Relaxed structures: amorphous SiO2/HfO2 with an oxide layer of 75% Zr and 25% W

Each slab has the added oxide between SiO2 below and HfO2 above. Learned potentials melted, quenched and relaxed it. DFT then relaxed only its middle, for up to 12 steps.

A slab (Hf24O114Si24W2Zr6), relaxed in r2SCAN:
170
Lattice="10.5 0 0 0 10.5 0 0 0 30" pbc="T T F"
O 4.412 6.795 5.498
O 7.144 5.593 5.599
O 6.762 8.245 5.637
O 9.366 8.758 5.646
O 7.743 0.365 5.832
O 1.712 7.989 5.828
O 1.966 5.513 6.034
Si 6.051 6.814 6.013
O 9.973 4.476 6.08
Si 2.872 6.86 6.218
Si 7.913 9.271 6.226
O 7.751 3.126 6.377
Si 8.308 4.665 6.403
O 5.55 1.588 6.508
Si 0.274 8.526 6.466
Si 7.18 1.645 6.707
Si 0.908 4.649 6.94
O 0.64 10.018 6.957
O 3.124 0.401 7.058
O 1.903 3.441 7.463
Si 4.538 0.977 7.625
O 5.881 6.712 7.625
O 10.245 7.582 7.666
O 8.402 5.485 7.8
O 3.268 7.054 7.796
Si 1.796 0.036 7.928
O 7.734 9.245 7.875
O 4.245 4.676 8.001
O 7.498 1.3 8.285
O 0.429 5.288 8.372
Si 4.544 6.226 8.383
Si 3.195 3.532 8.475
Si 9.655 6.299 8.451
O 5.365 10.351 8.476
O 4.045 2.17 8.583
O 1.057 1.199 8.823
Si 6.973 10.341 8.834
O 2.264 9.379 8.974
O 2.382 3.318 9.942
O 4.679 6.577 9.975
O 9.287 6.584 10.001
Si 1.62 1.866 10.191
O 7.278 10.294 10.382
Si 2.421 9.644 10.573
O 2.646 0.745 10.831
O 0.229 1.823 11.023
O 9.785 4.184 10.979
O 3.657 8.761 11.117
Si 8.9 5.521 11.162
O 0.987 9.277 11.242
O 7.344 5.147 11.284
Si 4.77 7.59 11.263
O 6.268 8.201 11.438
Si 7.354 9.375 11.707
O 8.888 8.837 11.77
Si 9.991 2.899 11.956
Si 10.356 9.145 12.359
O 8.576 2.532 12.67
O 9.242 5.986 12.709
O 4.485 6.817 12.661
O 7.098 10.247 13.04
O 6.053 2.499 13.138
O 0.638 3.13 13.057
Zr 6.971 4.323 13.089
O 0.31 7.953 13.325
O 10.249 10.427 13.375
O 1.224 5.572 13.729
Si 10.397 6.479 13.735
O 3.799 0.887 13.851
O 5.024 4.64 13.945
Zr 7.505 1.326 14.139
Si 5.021 6.281 14.091
O 2.589 8.946 14.117
Si 1.278 4.017 14.216
O 6.633 6.448 14.296
Hf 4.496 2.68 14.519
O 2.738 3.552 14.568
O 7.926 4.202 14.74
Si 10.458 0.22 14.947
W 3.071 10.259 15.068
O 1.443 0.727 15.315
O 9.814 6.566 15.258
O 9.32 1.307 15.353
O 4.184 6.815 15.364
O 0.298 3.871 15.48
O 6.127 1.964 15.554
O 4.701 9.614 15.801
Zr 7.841 5.807 15.993
O 10.124 9.505 16.018
O 7.299 10.351 16.024
O 3.832 1.772 16.409
O 2.579 9.392 16.945
Hf 5.594 0.582 16.984
Zr 0.169 7.703 16.983
Zr 4.105 7.752 17.078
O 8.535 4.413 17.206
Hf 8.709 0.334 17.282
Zr 10.328 3.734 17.301
O 8.804 7.216 17.348
O 6.244 6.428 17.392
O 2.035 6.864 17.432
O 2.007 4.103 17.707
O 10.033 1.808 18.017
O 5.29 3.632 18.029
O 7.155 1.376 18.146
Hf 3.486 2.738 18.213
O 5.629 8.904 18.167
O 0.144 5.569 18.471
O 0.432 9.073 18.565
O 4.256 0.702 18.684
O 3.973 6.434 18.723
O 8.306 9.421 18.666
Hf 7.361 7.571 18.763
Hf 2.191 10.25 18.797
O 1.909 1.768 19.02
W 2.205 5.605 19.006
Hf 5.563 5.056 19.301
O 7.56 5.619 19.48
O 3.436 4.361 19.749
O 3.189 8.988 19.824
Hf 7.343 2.034 20.029
O 8.938 3.379 19.955
Hf 0.117 2.08 20.088
Hf 5.076 9.367 20.104
Hf 9.496 5.395 20.192
O 9.115 7.44 20.213
Hf 9.72 9.37 20.184
O 8.961 0.771 20.328
O 1.553 6.646 20.294
O 6.141 7.65 20.45
O 0.825 3.972 20.496
O 0.925 0.132 20.561
O 6.288 0.374 20.639
O 6.253 3.639 20.594
O 4.984 2.078 22.243
O 10.238 2.076 22.219
O 4.984 5.577 22.241
O 10.237 5.575 22.218
O 4.983 9.076 22.242
O 10.237 9.076 22.219
O 2.266 2.07 22.428
O 7.511 2.079 22.426
O 2.265 5.572 22.425
O 7.511 5.576 22.427
O 2.266 9.072 22.428
O 7.509 9.078 22.429
Hf 1.152 0.321 22.706
Hf 6.396 0.328 22.724
Hf 1.152 3.821 22.704
Hf 6.396 3.827 22.724
Hf 1.151 7.322 22.704
Hf 6.396 7.326 22.724
Hf 3.731 2.071 23.826
Hf 8.988 2.076 23.806
Hf 3.73 5.571 23.823
Hf 8.988 5.575 23.806
Hf 3.732 9.071 23.826
Hf 8.987 9.075 23.806
O 2.583 0.321 24.247
O 5.027 0.325 24.198
O 7.84 0.329 24.241
O 10.279 0.326 24.174
O 2.584 3.821 24.241
O 5.027 3.825 24.2
O 7.842 3.828 24.242
O 10.282 3.823 24.174
O 2.583 7.32 24.242
O 5.027 7.322 24.199
O 7.842 7.326 24.241
O 10.281 7.326 24.173

A slab (Hf24O114Si24W2Zr6), relaxed in r2SCAN:
170
Lattice="10.5 0 0 0 10.5 0 0 0 29" pbc="T T F"
O 4.008 6.889 5.154
O 0.987 2.714 5.292
O 1.86 5.415 5.28
O 1.375 8.033 5.338
O 0.278 0.039 5.484
O 5.607 4.732 5.524
O 6.736 7.254 5.539
O 9.162 8.438 5.692
Si 5.41 6.345 5.848
Si 2.464 6.873 5.751
O 5.872 1.86 5.875
Si 0.933 4.253 5.913
O 9.908 4.815 6.019
Si 0.179 8.973 5.991
Si 1.073 1.298 6.144
O 6.916 9.828 6.138
Si 6.163 3.413 6.341
Si 7.649 8.38 6.33
O 2.594 0.757 6.365
O 7.766 3.491 6.36
Si 6.219 0.589 6.872
Si 8.824 4.387 7.16
O 1.383 4.031 7.443
O 5.21 6.527 7.447
O 2.664 7.051 7.371
O 4.829 0.07 7.568
O 0.377 8.959 7.589
O 0.527 1.597 7.673
Si 3.307 0.58 7.82
O 5.564 3.476 7.842
O 8.032 5.595 7.84
O 7.77 8.082 7.94
O 7.292 1.156 7.984
Si 3.836 6.4 8.298
O 3.392 2.081 8.442
Si 0.557 3.048 8.422
O 9.531 3.603 8.4
O 3.46 4.846 8.42
Si 4.21 3.451 8.706
O 2.446 10.055 8.782
Si 7.944 6.795 8.888
Si 1.065 9.273 9.015
Si 7.32 1.288 9.669
O 9.335 6.923 9.682
O 4.176 7.064 9.738
O 1.298 7.87 9.793
O 1.141 2.864 9.912
O 6.758 6.498 9.939
O 0.164 10.133 10.033
O 4.632 3.473 10.211
O 0.951 5.342 10.155
O 8.129 10.472 10.162
Si 0.275 6.773 10.368
O 5.865 1.196 10.46
O 8.034 2.535 10.459
Si 5.397 6.737 10.771
Si 1.155 4.014 11.072
Si 9.44 10.255 11.06
Si 4.199 4.043 11.627
O 4.925 5.482 11.701
O 2.597 4.113 11.817
O 5.741 7.885 11.863
Si 5.579 1.49 12.04
O 0.069 6.881 11.974
O 9.137 8.956 11.987
O 10.427 3.793 12.077
O 9.792 0.916 12.163
Zr 8.741 2.782 12.352
O 4.606 0.303 12.586
O 4.877 2.902 12.55
O 6.951 1.482 12.942
O 3.638 7.629 13.361
Si 5.244 7.744 13.4
W 9.961 7.949 13.379
O 0.908 9.321 13.387
O 7.762 4.062 13.614
O 1.709 1.751 13.934
Hf 0.11 0.614 14.185
O 5.789 6.433 14.158
O 8.572 7.034 14.185
O 5.675 9.1 14.244
Si 4.72 10.419 14.157
O 9.083 1.914 14.449
O 0.65 7.048 14.421
Zr 2.311 8.212 14.63
O 9.404 9.387 14.747
Zr 7.285 5.517 14.914
O 3.301 10.062 14.87
O 4.983 1.315 14.986
Zr 7.123 2 15.051
Hf 2.743 1.558 15.543
O 1.14 0.418 16.054
O 1.887 3.433 16.137
O 6.753 3.768 16.098
O 2.575 7.292 16.282
O 7.271 0.611 16.397
Zr 8.858 8.348 16.41
O 7.406 6.802 16.56
O 10.17 7.159 17.143
O 2.712 1.738 17.709
O 10.01 9.644 17.792
W 1.608 3.605 17.901
O 2.697 5.194 17.893
Hf 1.55 6.97 17.922
O 5.271 1.892 18.008
O 5.268 5.492 18.047
O 7.686 8.881 18.008
O 0.284 4.886 18.118
Hf 1.232 0.182 18.207
O 0.291 2.19 18.23
Hf 6.373 3.7 18.151
O 2.185 8.925 18.175
O 5.236 8.899 18.202
Zr 6.606 0.234 18.333
Hf 6.547 7.131 18.461
O 7.751 2.296 18.58
O 7.734 5.06 18.689
Hf 3.948 1.81 19.555
O 2.611 3.475 19.558
Hf 3.948 5.399 19.577
Hf 9.398 5.562 19.602
O 2.788 7.054 19.636
Hf 3.773 8.906 19.577
Hf 9.177 8.964 19.568
Hf 9.328 1.864 19.651
O 8.024 0.134 19.804
O 2.731 0.216 19.752
O 8.054 7.243 19.815
O 0.094 7.244 19.921
O 0.075 0.174 20.032
O 5.237 3.658 19.999
O 5.264 0.227 20.057
O 5.245 7.088 20.098
O 10.04 3.696 20.194
O 4.074 1.924 21.726
O 9.324 1.927 21.715
O 4.074 5.423 21.727
O 9.328 5.429 21.712
O 4.07 8.931 21.727
O 9.324 8.938 21.712
O 1.355 1.928 21.918
O 6.602 1.925 21.92
O 1.356 5.425 21.914
O 6.602 5.428 21.913
O 1.353 8.93 21.919
O 6.599 8.928 21.914
Hf 0.239 0.18 22.2
Hf 5.485 0.177 22.21
Hf 0.241 3.676 22.197
Hf 5.488 3.676 22.207
Hf 0.243 7.177 22.196
Hf 5.487 7.177 22.207
Hf 2.825 1.925 23.312
Hf 8.079 1.926 23.303
Hf 2.824 5.423 23.31
Hf 8.078 5.428 23.297
Hf 2.823 8.927 23.313
Hf 8.077 8.928 23.299
O 1.678 0.178 23.733
O 4.121 0.176 23.688
O 6.931 0.175 23.732
O 9.373 0.18 23.675
O 1.677 3.677 23.734
O 4.122 3.673 23.683
O 6.932 3.681 23.728
O 9.372 3.679 23.668
O 1.68 7.174 23.728
O 4.122 7.176 23.683
O 6.933 7.179 23.727
O 9.375 7.18 23.665

A slab (Hf24O114Si24W2Zr6), relaxed in r2SCAN:
170
Lattice="10.5 0 0 0 10.5 0 0 0 30" pbc="T T F"
O 7.545 0.778 5.482
O 10.329 0.141 5.598
O 1.851 8.677 5.709
O 4.796 1.503 5.825
O 2.401 5.958 5.927
O 2.276 0.732 5.976
O 6.737 3.185 5.994
Si 8.825 0.057 6.21
Si 6.364 1.635 6.239
O 4.416 7.71 6.211
O 8.548 8.969 6.205
Si 1.202 10.078 6.303
O 6.147 5.694 6.405
Si 2.773 7.508 6.363
O 2.776 3.269 6.486
Si 3.366 1.736 6.592
O 0.393 4.509 6.941
Si 2.027 4.667 6.895
Si 6.69 4.343 7.106
O 9.346 6.672 7.146
Si 5.548 6.995 7.167
Si 8.456 7.984 7.471
O 8.212 4.478 7.649
O 8.913 0.657 7.742
O 6.854 7.806 7.679
O 6.475 1.238 7.821
Si 9.656 5.201 7.757
O 0.888 9.844 7.893
O 2.497 7.604 7.962
O 3.584 1.217 8.108
O 5.593 3.934 8.248
O 2.55 5.073 8.383
O 4.798 6.534 8.527
Si 7.773 1.135 8.804
O 9.142 8.653 8.775
Si 3.217 6.475 8.873
Si 0.05 9.358 9.196
O 10.115 5.268 9.305
O 7.878 2.621 9.399
Si 6.515 3.561 9.58
Si 4.154 1.566 9.65
O 7.416 0.096 9.989
O 0.592 8.055 10.034
O 5.366 2.582 10.093
O 7.285 4.886 10.179
O 0.076 0.066 10.273
O 2.938 2.315 10.419
O 3.107 6.748 10.45
O 4.816 0.291 10.474
Si 8.915 4.985 10.598
Si 6.317 0.359 11.183
O 9.141 6.425 11.331
O 1.947 4.588 11.36
Si 10.289 7.589 11.377
Si 3.03 3.389 11.64
O 8.966 3.714 11.657
Si 2.344 6.113 11.705
O 6.831 1.735 11.923
Si 10.313 10.452 11.903
O 4.447 4.18 11.957
O 9.693 8.922 12.07
O 9.284 1.139 12.175
O 1.044 6.952 12.192
O 6.362 9.669 12.317
Si 8.295 2.369 12.421
O 0.993 0.113 12.968
O 2.599 2.621 12.973
O 3.124 6.252 13.126
O 5.417 7.304 13.537
Zr 4.95 5.175 13.616
O 8 2.607 13.973
W 6.175 8.836 14.001
O 6.849 5.155 14.068
O 4.79 2.113 14.35
O 10.312 6.258 14.328
O 7.881 8.012 14.342
Si 3.26 2.686 14.462
O 4.654 9.75 14.539
Zr 1.676 6.749 14.591
O 1.966 8.624 14.688
O 3.59 4.261 14.827
Zr 8.48 6.021 14.925
O 7.318 10.402 14.857
Zr 1.272 10.471 14.967
Hf 6.547 1.736 15.077
O 2.225 1.828 15.336
O 10.019 9.993 15.754
O 9.111 4.511 16.032
O 6.161 8.471 16.05
Hf 8.319 9.118 16.208
O 2.301 6.399 16.448
O 6.934 2.974 16.543
Zr 4.49 9.511 16.583
O 8.812 7.165 16.695
O 2.522 10.23 16.764
O 5.579 0.672 16.858
Si 8.428 3.421 16.962
O 6.077 5.734 17.078
O 9.372 2.132 17.204
O 4.438 7.74 18.089
O 8.058 9.693 18.21
Hf 2.076 6.231 18.335
O 8.231 4.328 18.358
O 0.512 4.965 18.445
O 0.476 7.483 18.36
Hf 2.273 0.682 18.538
Hf 9.314 6.285 18.521
W 5.612 6.364 18.595
O 0.488 10.138 18.555
O 4.142 10.144 18.642
O 3.954 5.279 18.656
O 7.381 7.006 18.834
Hf 9.466 1.015 18.862
Zr 5.618 1.137 18.914
O 3.726 2.214 18.875
O 7.514 1.721 18.968
O 0.952 2.112 19.032
Hf 4.126 3.81 20.028
O 2.393 7.622 19.957
Hf 0.53 8.761 19.991
Hf 7.595 8.758 20.021
Hf 7.628 3.444 20.099
Hf 0.421 3.749 20.06
Hf 4.043 8.774 20.094
O 5.91 5.053 20.157
O 9.319 7.643 20.166
O 5.692 7.7 20.313
O 9.371 2.429 20.383
O 5.735 2.609 20.381
O 2.318 10.226 20.445
O 5.925 10.248 20.446
O 2.267 4.638 20.494
O 9.28 5 20.508
O 9.268 10.157 20.529
O 0.554 9.075 22.149
O 4.064 9.074 22.149
O 7.574 9.076 22.149
O 0.561 3.824 22.157
O 4.063 3.824 22.154
O 7.565 3.826 22.152
O 0.562 1.103 22.344
O 4.063 1.099 22.345
O 7.565 1.102 22.341
O 0.56 6.35 22.345
O 4.061 6.349 22.346
O 7.562 6.352 22.341
Hf 2.309 5.235 22.639
Hf 5.812 5.235 22.636
Hf 9.31 5.233 22.637
Hf 2.31 10.488 22.633
Hf 5.815 10.487 22.631
Hf 9.313 10.483 22.634
Hf 0.562 2.568 23.739
Hf 4.063 2.571 23.736
Hf 7.565 2.569 23.734
Hf 0.559 7.822 23.733
Hf 4.062 7.821 23.733
Hf 7.564 7.821 23.732
O 2.312 3.864 24.112
O 5.814 3.863 24.107
O 9.308 3.861 24.11
O 2.308 9.114 24.101
O 5.815 9.114 24.101
O 9.313 9.113 24.112
O 2.312 1.422 24.16
O 5.814 1.422 24.159
O 9.312 1.418 24.162
O 2.311 6.675 24.161
O 5.812 6.674 24.16
O 9.309 6.67 24.161

A slab (Hf24O114Si24W2Zr6), relaxed in r2SCAN:
170
Lattice="10.5 0 0 0 10.5 0 0 0 30" pbc="T T F"
O 3.939 5.173 5.521
O 6.318 6.711 5.498
O 8.316 8.392 5.676
O 9.181 1.003 5.818
O 1.421 1.264 5.752
O 1.202 4.577 5.816
O 3.978 0.631 5.953
O 8.992 4.563 6.014
O 10.44 6.802 6.024
O 5.67 9.144 5.984
O 0.269 9.429 5.952
O 6.534 1.057 6.177
Si 5.37 5.598 6.189
Si 0.126 0.5 6.335
O 6.305 4.277 6.346
Si 6.825 8.054 6.259
Si 2.709 4.539 6.409
Si 9.786 8.22 6.383
Si 10.389 5.257 6.497
Si 5.329 0.082 6.627
Si 2.78 1.459 6.621
O 3.137 3.019 6.706
Si 7.97 1.132 6.899
Si 7.769 4.099 7.004
O 8.038 2.604 7.534
O 4.993 6.322 7.59
O 2.613 5.385 7.793
O 0.086 0.824 7.948
O 7.034 8.044 7.888
O 9.595 8.329 7.998
O 8.042 10.459 8.011
O 2.591 0.856 8.122
O 10.423 5.112 8.131
O 5.168 0.045 8.25
O 7.86 4.992 8.354
Si 3.793 6.082 8.633
Si 8.206 8.943 8.577
Si 1.27 0.757 9.049
Si 9.235 4.966 9.223
O 3.18 7.347 9.409
O 4.619 5.157 9.695
Si 5.12 -0.001 9.867
O 1.367 9.879 9.862
O 0.696 1.835 10.114
O 9.189 6.289 10.168
O 8.278 8.791 10.159
O 9.528 3.785 10.262
O 4.077 1.144 10.398
O 6.576 0.367 10.486
O 4.788 9.033 10.481
Si 3.701 7.887 10.861
Si 9.993 2.46 11.043
Si 9.094 7.656 10.988
Si 4.637 5.059 11.315
O 8.543 1.763 11.393
O 0.037 8.222 11.398
Si 1.191 9.327 11.374
O 3.734 3.691 11.46
Si 4.131 2.145 11.69
O 4.152 6.583 11.729
O 2.555 8.575 11.742
Si 7.077 1.154 11.806
O 5.705 2.04 12.194
O 5.912 4.781 12.266
O 0.886 0.014 12.432
O 0.337 2.588 12.441
O 8.273 7.501 12.352
O 2.969 1.616 12.695
Si 1.383 1.455 13.019
O 7.317 0.351 13.206
Si 8.27 7.093 13.886
O 3.841 4.456 14.236
O 6.777 6.528 14.206
Zr 5.785 4.524 14.264
O 9.334 5.949 14.258
O 3.381 9.181 14.268
O 1.244 1.484 14.628
O 8.386 8.393 14.931
Zr 6.623 0.635 15.023
O 6.246 2.639 14.992
O 1.348 5.903 15.414
O 0.92 9.035 15.363
O 5.674 9.442 15.522
Hf 3.143 5.314 15.837
W 2.665 9.113 15.795
O 5.152 5.848 15.925
Zr 6.297 7.537 16.002
Zr 10.035 5.592 16.073
O 10.229 3.583 16.274
Zr 9.695 9.162 16.386
O 7.954 0.202 16.508
Zr 0.983 2.134 16.451
O 7.927 6.394 16.649
O 3.182 7.518 16.618
O 2.932 0.183 16.687
O 2.685 3.595 16.765
O 10.361 0.493 17.167
O 10.111 7.377 17.245
O 6.617 8.198 17.988
Hf 8.47 0.63 18.412
O 1.758 5.567 18.437
O 1.675 9.008 18.438
O 1.752 1.965 18.479
O 7.123 2.388 18.463
O 4.221 5.503 18.547
Hf 8.275 7.099 18.522
O 4.267 1.972 18.606
O 7.032 5.138 18.623
O 9.457 5.151 18.552
O 9.108 9.141 18.55
O 9.518 2.402 18.676
O 4.195 9.017 18.655
Hf 3.021 0.217 18.839
Hf 3.017 3.748 18.793
Hf 2.948 7.288 18.821
W 8.178 3.782 19.197
O 6.821 0.151 19.636
Hf 5.771 8.882 19.876
Hf 0.307 9.011 19.95
Hf 5.647 1.896 20.013
Hf 0.466 5.559 20.003
Hf 0.49 1.962 20.095
Hf 5.598 5.541 20.061
O 6.886 7.177 20.227
O 1.6 0.223 20.311
O 1.571 3.764 20.26
O 9.588 7.212 20.335
O 1.575 7.305 20.31
O 9.577 0.356 20.38
O 4.393 0.272 20.505
O 4.413 3.738 20.456
O 4.327 7.213 20.458
O 6.997 3.678 20.603
O 9.526 3.827 20.58
O 0.237 1.995 22.148
O 5.488 1.996 22.15
O 0.238 5.504 22.145
O 5.488 5.5 22.149
O 0.24 9.002 22.147
O 5.489 9.001 22.149
O 2.961 2.005 22.343
O 8.21 2.006 22.343
O 2.961 5.504 22.344
O 8.209 5.505 22.342
O 2.961 9.004 22.342
O 8.212 9.003 22.343
Hf 4.076 0.254 22.632
Hf 9.326 0.254 22.63
Hf 4.075 3.755 22.636
Hf 9.324 3.756 22.632
Hf 4.076 7.255 22.633
Hf 9.326 7.254 22.63
Hf 1.49 2.001 23.732
Hf 6.74 2.002 23.734
Hf 1.489 5.503 23.732
Hf 6.741 5.503 23.734
Hf 1.49 9.003 23.732
Hf 6.742 9.002 23.733
O 0.197 0.254 24.104
O 5.448 0.255 24.105
O 0.198 3.755 24.101
O 5.447 3.753 24.107
O 0.197 7.256 24.104
O 5.447 7.257 24.105
O 2.638 0.254 24.156
O 7.889 0.253 24.156
O 2.638 3.753 24.16
O 7.888 3.755 24.159
O 2.638 7.253 24.157
O 7.889 7.252 24.158

A slab (Hf24O114Si24W2Zr6), relaxed in r2SCAN:
170
Lattice="10.5 0 0 0 10.5 0 0 0 30" pbc="T T F"
O 1.486 5.811 5.322
O 1.448 0.438 5.616
O 2.027 2.975 5.578
O 0.643 8.482 5.679
O 9.312 0.175 5.997
O 3.98 1.221 5.994
Si 1.259 4.335 6.036
O 10.128 4.132 6.075
O 6.756 0.891 6.159
Si 1.515 7.2 6.231
O 5.111 9.277 6.24
Si 0.287 9.986 6.238
Si 2.407 1.551 6.312
O 3.102 7.544 6.445
Si 5.26 0.381 6.564
Si 8.188 0.898 6.971
Si 4.492 8.036 7.123
O 8.543 2.497 7.298
Si 9.067 4.085 7.33
O 7.865 5.227 7.252
O 5.612 6.841 7.319
O 1.867 4.511 7.539
O 0.76 6.857 7.638
O 2.063 1.444 7.942
O 0.387 9.993 7.861
Si 6.961 6.324 8.117
O 5.217 0.581 8.165
O 8.077 10.421 8.316
Si 0.943 5.465 8.459
O 10.018 4.666 8.582
O 7.754 7.709 8.55
O 4.125 8.691 8.58
Si 0.948 0.635 8.863
Si 7.754 9.147 9.283
Si 4.861 9.972 9.273
O 6.623 5.479 9.472
O 1.857 5.849 9.693
O 10.265 1.361 9.806
O 6.268 9.389 9.879
O 1.831 10.37 9.955
O 4.223 0.354 10.44
O 8.806 8.945 10.53
Si 6.91 5.402 11.072
Si 1.917 6.664 11.067
O 1.268 8.146 11.057
Si 9.806 1.217 11.408
Si 1.591 9.688 11.393
O 7.976 4.234 11.52
O 7.597 6.797 11.459
O 3.421 6.685 11.631
O 8.255 0.912 11.847
O 5.526 5.109 11.819
O 0.863 5.794 11.924
Si 8.432 8.085 11.897
O 0.385 0.141 12.034
Si 4.055 0.367 12.05
O 10.06 2.753 12.107
O 3.029 4.226 12.315
O 2.95 9.664 12.286
Si 4.089 5.441 12.477
O 5.58 0.302 12.57
O 3.246 1.601 12.691
Si 8.87 3.784 12.793
O 9.697 7.638 12.81
O 7.493 9.043 12.764
Si 7.174 0.116 12.867
Zr 1.828 2.873 13.138
Si 0.135 6.388 13.226
O 9.673 5.078 13.517
O 4.24 5.867 14.032
O 8.113 3.393 14.145
O 7.317 0.512 14.405
O 7.018 6.203 14.404
O 1.229 6.583 14.373
O 0.112 1.84 14.474
O 2.09 3.662 14.806
O 10.186 9.344 15.131
Zr 8.357 5.193 15.414
Hf 2.567 5.482 15.479
Hf 5.572 6.451 15.691
O 4.281 10.445 15.803
Zr 6.223 0.188 16.037
O 9.625 6.732 15.976
W 9.912 2.141 16.078
O 3.637 7.164 16.138
O 4.453 4.518 16.218
O 5.872 8.456 16.25
O 9.66 3.868 16.397
W 10.305 8.353 16.507
O 8.448 1.301 16.736
O 6.004 2.207 16.877
O 6.96 5.461 16.893
Zr 3.858 8.948 16.974
O 1.584 8.785 17.102
O 0.75 1.841 17.197
Si 4.738 3.237 17.186
O 1.682 5.305 17.186
O 3.499 2.277 17.532
O 8.994 8.969 17.52
O 6.156 10.322 18.086
O 5.288 3.95 18.594
O 3.322 10.247 18.741
Zr 7.132 1.745 18.794
Hf 2.024 1.754 18.814
O 5.795 7.185 18.788
O 8.066 3.608 18.905
O 8.285 6.955 18.923
O 0.485 7.268 18.895
O 3.127 7.296 18.932
Hf 7.25 8.771 19.049
O 0.789 0.099 19.083
Hf 6.922 5.422 19.06
Hf 1.807 5.64 19.084
O 8.309 0.172 19.213
O 2.489 3.715 19.329
Hf 1.683 8.86 19.383
O 5.581 1.772 20.11
O 0.268 2.204 20.11
O 0.202 5.216 20.278
Hf 4.441 0.1 20.443
Zr 4.212 3.695 20.391
Hf 9.61 7.093 20.436
Hf 4.511 7.175 20.433
Hf 9.812 0.306 20.474
Hf 9.416 3.638 20.473
O 5.638 9.002 20.467
O 5.548 5.36 20.604
O 3.071 1.724 20.791
O 8.228 8.711 20.846
O 0.237 8.888 20.811
O 8.308 1.922 20.946
O 8.214 5.386 20.902
O 3.071 5.537 20.88
O 3.066 8.902 20.956
O 9.438 0.14 22.547
O 4.192 0.131 22.559
O 4.196 3.633 22.556
O 9.44 3.638 22.55
O 4.196 7.126 22.562
O 9.443 7.135 22.551
O 1.665 0.126 22.743
O 1.665 3.626 22.745
O 1.669 7.125 22.75
O 6.911 0.141 22.751
O 6.913 3.643 22.756
O 6.914 7.138 22.754
Hf 2.781 1.878 23.036
Hf 8.027 1.89 23.035
Hf 2.783 5.374 23.04
Hf 8.029 5.389 23.04
Hf 2.782 8.877 23.041
Hf 8.026 8.89 23.034
Hf 0.192 0.128 24.131
Hf 5.443 0.136 24.144
Hf 0.193 3.626 24.134
Hf 5.442 3.636 24.146
Hf 0.194 7.127 24.135
Hf 5.444 7.133 24.149
O 4.149 1.885 24.513
O 9.399 1.886 24.507
O 4.146 5.377 24.522
O 9.397 5.384 24.513
O 4.145 8.883 24.52
O 9.396 8.89 24.505
O 1.341 1.875 24.558
O 6.591 1.887 24.566
O 1.338 5.373 24.559
O 6.591 5.389 24.572
O 1.337 8.876 24.558
O 6.588 8.887 24.563
